Relaxed crystal structures

PrNd3 (I4/mmm), relaxed in r2SCAN:
{"group": "I4/mmm", "cell": {"a": 5.23, "c": 10.476}, "sites": [["Pr", "2a", 0, 0, 0], ["Nd", "2b", 0, 0, 0.5], ["Nd", "4d", 0, 0.5, 0.25]]}

PrTh3 (Pm-3m), relaxed in r2SCAN:
{"group": "Pm-3m", "cell": {"a": 5.088}, "sites": [["Pr", "1a", 0, 0, 0], ["Th", "3c", 0, 0.5, 0.5]]}

PrCd3 (Fm-3m), relaxed in r2SCAN:
{"group": "Fm-3m", "cell": {"a": 7.285}, "sites": [["Pr", "4a", 0, 0, 0], ["Cd", "4b", 0.5, 0.5, 0.5], ["Cd", "8c", 0.25, 0.25, 0.25]]}

PrCd3 (Fm-3m), relaxed in PBEsol:
{"group": "Fm-3m", "cell": {"a": 7.197}, "sites": [["Pr", "4a", 0, 0, 0], ["Cd", "4b", 0.5, 0.5, 0.5], ["Cd", "8c", 0.25, 0.25, 0.25]]}

PrZn3 (Pnma), relaxed in r2SCAN:
{"group": "Pnma", "cell": {"a": 6.706, "b": 4.534, "c": 10.319}, "sites": [["Pr", "4c", 0.2218, 0.25, 0.1508], ["Zn", "4c", 0.0914, 0.25, 0.8518], ["Zn", "4c", 0.2662, 0.25, 0.4501], ["Zn", "4c", 0.4643, 0.25, 0.8874]]}

Ce3Pr (Pm-3m), relaxed in r2SCAN:
{"group": "Pm-3m", "cell": {"a": 5.064}, "sites": [["Pr", "1a", 0, 0, 0], ["Ce", "3c", 0, 0.5, 0.5]]}

PrH3 (Fm-3m), relaxed in r2SCAN:
{"group": "Fm-3m", "cell": {"a": 5.487}, "sites": [["Pr", "4a", 0, 0, 0], ["H", "4b", 0.5, 0.5, 0.5], ["H", "8c", 0.25, 0.25, 0.25]]}

PrH3 (C2/m), relaxed in r2SCAN:
{"group": "C2/m", "cell": {"a": 6.865, "b": 3.824, "c": 6.801, "beta": 111.73}, "sites": [["Pr", "2a", 0, 0, 0], ["Pr", "2d", 0, 0.5, 0.5], ["H", "4i", 0.778, 0, 0.2501], ["H", "4i", 0.1338, 0, 0.3756], ["H", "4i", 0.3846, 0, 0.125]]}

PrH3 (Pmmn), relaxed in r2SCAN:
{"group": "Pmmn", "origin": 2, "cell": {"a": 3.988, "b": 5.077, "c": 4.179}, "sites": [["Pr", "2a", 0.25, 0.25, 0.2148], ["H", "2b", 0.25, 0.75, 0.1305], ["H", "4e", 0.25, 0.0028, 0.6912]]}

PrH3 (P213), relaxed in r2SCAN:
{"group": "P2_13", "cell": {"a": 5.523}, "sites": [["Pr", "4a", 0.0136, 0.0136, 0.0136], ["H", "4a", 0.2664, 0.2664, 0.2664], ["H", "4a", 0.5371, 0.5371, 0.5371], ["H", "4a", 0.7678, 0.7678, 0.7678]]}

PrH3 (Pnma), relaxed in r2SCAN:
{"group": "Pnma", "cell": {"a": 7.986, "b": 5.105, "c": 4.128}, "sites": [["Pr", "4c", 0.1237, 0.25, 0.2837], ["H", "4c", 0.3841, 0.25, 0.863], ["H", "8d", 0.1266, 0.0015, 0.8111]]}

PrH3 (Imm2), relaxed in r2SCAN:
{"group": "Imm2", "cell": {"a": 11.934, "b": 5.111, "c": 4.141}, "sites": [["Pr", "2a", 0, 0, 0.035], ["Pr", "4c", 0.3338, 0, 0.9685], ["H", "2b", 0, 0.5, 0.1267], ["H", "4c", 0.1644, 0, 0.3889], ["H", "4d", 0, 0.2525, 0.5626], ["H", "8e", 0.1653, 0.2543, 0.9415]]}

PrH3 (C2/m), relaxed in r2SCAN:
{"group": "C2/m", "cell": {"a": 12.458, "b": 5.132, "c": 4.115, "beta": 106.98}, "sites": [["Pr", "2a", 0, 0, 0], ["Pr", "4i", 0.3327, 0, 0.2902], ["H", "2b", 0, 0.5, 0], ["H", "4h", 0, 0.2413, 0.5], ["H", "4i", 0.1691, 0, 0.7988], ["H", "8j", 0.168, 0.248, 0.237]]}

PrH3 (C2/m), relaxed in r2SCAN:
{"group": "C2/m", "cell": {"a": 28.105, "b": 5.129, "c": 4.114, "beta": 97.99}, "sites": [["Pr", "2a", 0, 0, 0], ["Pr", "4i", 0.5715, 0, 0.6299], ["Pr", "4i", 0.1424, 0, 0.1299], ["Pr", "4i", 0.7145, 0, 0.6838], ["H", "2b", 0, 0.5, 0], ["H", "4h", 0, 0.2422, 0.5], ["H", "4i", 0.0722, 0, 0.719], ["H", "4i", 0.6411, 0, 0.0602], ["H", "4i", 0.2159, 0, 0.6006], ["H", "8j", 0.0716, 0.2471, 0.158], ["H", "8j", 0.1425, 0.2464, 0.6072], ["H", "8j", 0.2145, 0.2506, 0.1554]]}

PrH3 (Pmmn), relaxed in r2SCAN:
{"group": "Pmmn", "origin": 2, "cell": {"a": 5.127, "b": 19.875, "c": 4.118}, "sites": [["Pr", "2a", 0.25, 0.25, 0.178], ["Pr", "4e", 0.25, 0.0496, 0.2819], ["Pr", "4e", 0.25, 0.6504, 0.2528], ["H", "2b", 0.25, 0.75, 0.9097], ["H", "4e", 0.25, 0.1517, 0.7955], ["H", "4e", 0.25, 0.5478, 0.6287], ["H", "4f", 0.5034, 0.25, 0.6512], ["H", "8g", 0.0011, 0.5493, 0.1883], ["H", "8g", 0.0064, 0.6504, 0.7369]]}

PrH3 (C2/m), relaxed in PBEsol:
{"group": "C2/m", "cell": {"a": 27.789, "b": 5.084, "c": 4.04, "beta": 98.26}, "sites": [["Pr", "2a", 0, 0, 0], ["Pr", "4i", 0.5713, 0, 0.6318], ["Pr", "4i", 0.1429, 0, 0.1345], ["Pr", "4i", 0.7141, 0, 0.6815], ["H", "2b", 0, 0.5, 0], ["H", "4h", 0, 0.243, 0.5], ["H", "4i", 0.0717, 0, 0.7106], ["H", "4i", 0.6427, 0, 0.0812], ["H", "4i", 0.2147, 0, 0.6046], ["H", "8j", 0.0718, 0.2481, 0.153], ["H", "8j", 0.1421, 0.2453, 0.6188], ["H", "8j", 0.2151, 0.2505, 0.1605]]}

PrH3 (C2/m), relaxed in PBEsol:
{"group": "C2/m", "cell": {"a": 43.417, "b": 5.08, "c": 4.043, "beta": 95.36}, "sites": [["Pr", "2a", 0, 0, 0], ["Pr", "4i", 0.5454, 0, 0.6069], ["Pr", "4i", 0.091, 0, 0.0839], ["Pr", "4i", 0.6362, 0, 0.604], ["Pr", "4i", 0.182, 0, 0.2165], ["Pr", "4i", 0.727, 0, 0.7606], ["H", "2b", 0, 0.5, 0], ["H", "4h", 0, 0.2429, 0.5], ["H", "4i", 0.0456, 0, 0.6856], ["H", "4i", 0.5908, 0, 0.0302], ["H", "4i", 0.1365, 0, 0.526], ["H", "4i", 0.6817, 0, 0.289], ["H", "4i", 0.2272, 0, 0.8321], ["H", "8j", 0.0457, 0.2481, 0.128], ["H", "8j", 0.0904, 0.2454, 0.568], ["H", "8j", 0.1369, 0.2505, 0.0823], ["H", "8j", 0.1812, 0.248, 0.7369], ["H", "8j", 0.2278, 0.2527, 0.2819]]}

PrH3 (C2/m), relaxed in PBEsol:
{"group": "C2/m", "cell": {"a": 20.12, "b": 5.124, "c": 4.006, "beta": 102.98}, "sites": [["Pr", "2a", 0, 0, 0], ["Pr", "4i", 0.6006, 0, 0.6704], ["Pr", "4i", 0.1989, 0, 0.2248], ["H", "2b", 0, 0.5, 0], ["H", "4h", 0, 0.2453, 0.5], ["H", "4i", 0.1008, 0, 0.7538], ["H", "4i", 0.6965, 0, 0.2389], ["H", "8j", 0.0996, 0.2456, 0.195], ["H", "8j", 0.2002, 0.2452, 0.7313]]}

PrH3 (Pnnm), relaxed in PBEsol:
{"group": "Pnnm", "cell": {"a": 19.641, "b": 4.045, "c": 5.083}, "sites": [["Pr", "2a", 0, 0, 0], ["Pr", "4g", 0.4001, 0.061, 0], ["Pr", "4g", 0.2, 0.9942, 0], ["H", "2b", 0, 0, 0.5], ["H", "4f", 0, 0.5, 0.242], ["H", "4g", 0.1008, 0.6406, 0], ["H", "4g", 0.3004, 0.4243, 0], ["H", "8h", 0.1006, 0.0821, 0.2483], ["H", "8h", 0.1988, 0.4741, 0.2471]]}

PrH3 (Pnnm), relaxed in r2SCAN:
{"group": "Pnnm", "cell": {"a": 19.872, "b": 4.114, "c": 5.131}, "sites": [["Pr", "2a", 0, 0, 0], ["Pr", "4g", 0.3999, 0.0624, 0], ["Pr", "4g", 0.1995, 0.9959, 0], ["H", "2b", 0, 0, 0.5], ["H", "4f", 0, 0.5, 0.2419], ["H", "4g", 0.1013, 0.651, 0], ["H", "4g", 0.3022, 0.4187, 0], ["H", "8h", 0.1004, 0.0902, 0.2472], ["H", "8h", 0.1992, 0.4703, 0.2475]]}
